Relaxed crystal structures

LiPdAuZn (F-43m), relaxed in r2SCAN:
{"group": "F-43m", "cell": {"a": 6.099}, "sites": [["Li", "4a", 0, 0, 0], ["Zn", "4b", 0.5, 0.5, 0.5], ["Au", "4c", 0.25, 0.25, 0.25], ["Pd", "4d", 0.75, 0.75, 0.75]]}

LiHfAuZn (F-43m), relaxed in r2SCAN:
{"group": "F-43m", "cell": {"a": 6.347}, "sites": [["Li", "4a", 0, 0, 0], ["Hf", "4c", 0.25, 0.25, 0.25], ["Au", "4b", 0.5, 0.5, 0.5], ["Zn", "4d", 0.75, 0.75, 0.75]]}

LiCaAuSn (F-43m), relaxed in PBEsol:
{"group": "F-43m", "cell": {"a": 6.825}, "sites": [["Li", "4a", 0, 0, 0], ["Ca", "4c", 0.25, 0.25, 0.25], ["Au", "4b", 0.5, 0.5, 0.5], ["Sn", "4d", 0.75, 0.75, 0.75]]}

LiCaAuGe (F-43m), relaxed in PBEsol:
{"group": "F-43m", "cell": {"a": 6.615}, "sites": [["Li", "4a", 0, 0, 0], ["Ca", "4c", 0.25, 0.25, 0.25], ["Au", "4b", 0.5, 0.5, 0.5], ["Ge", "4d", 0.75, 0.75, 0.75]]}

LiCaAuPb (F-43m), relaxed in r2SCAN:
{"group": "F-43m", "cell": {"a": 7.013}, "sites": [["Li", "4a", 0, 0, 0], ["Ca", "4c", 0.25, 0.25, 0.25], ["Au", "4b", 0.5, 0.5, 0.5], ["Pb", "4d", 0.75, 0.75, 0.75]]}

LiYAuTl (F-43m), relaxed in PBEsol:
{"group": "F-43m", "cell": {"a": 6.812}, "sites": [["Li", "4a", 0, 0, 0], ["Y", "4c", 0.25, 0.25, 0.25], ["Au", "4b", 0.5, 0.5, 0.5], ["Tl", "4d", 0.75, 0.75, 0.75]]}

ScAuZn2 (F-43m), relaxed in PBEsol:
{"group": "F-43m", "cell": {"a": 6.375}, "sites": [["Zn", "4a", 0, 0, 0], ["Sc", "4c", 0.25, 0.25, 0.25], ["Au", "4b", 0.5, 0.5, 0.5], ["Zn", "4d", 0.75, 0.75, 0.75]]}

LiCaAuSn (F-43m), relaxed in r2SCAN:
{"group": "F-43m", "cell": {"a": 6.885}, "sites": [["Li", "4a", 0, 0, 0], ["Ca", "4c", 0.25, 0.25, 0.25], ["Au", "4b", 0.5, 0.5, 0.5], ["Sn", "4d", 0.75, 0.75, 0.75]]}
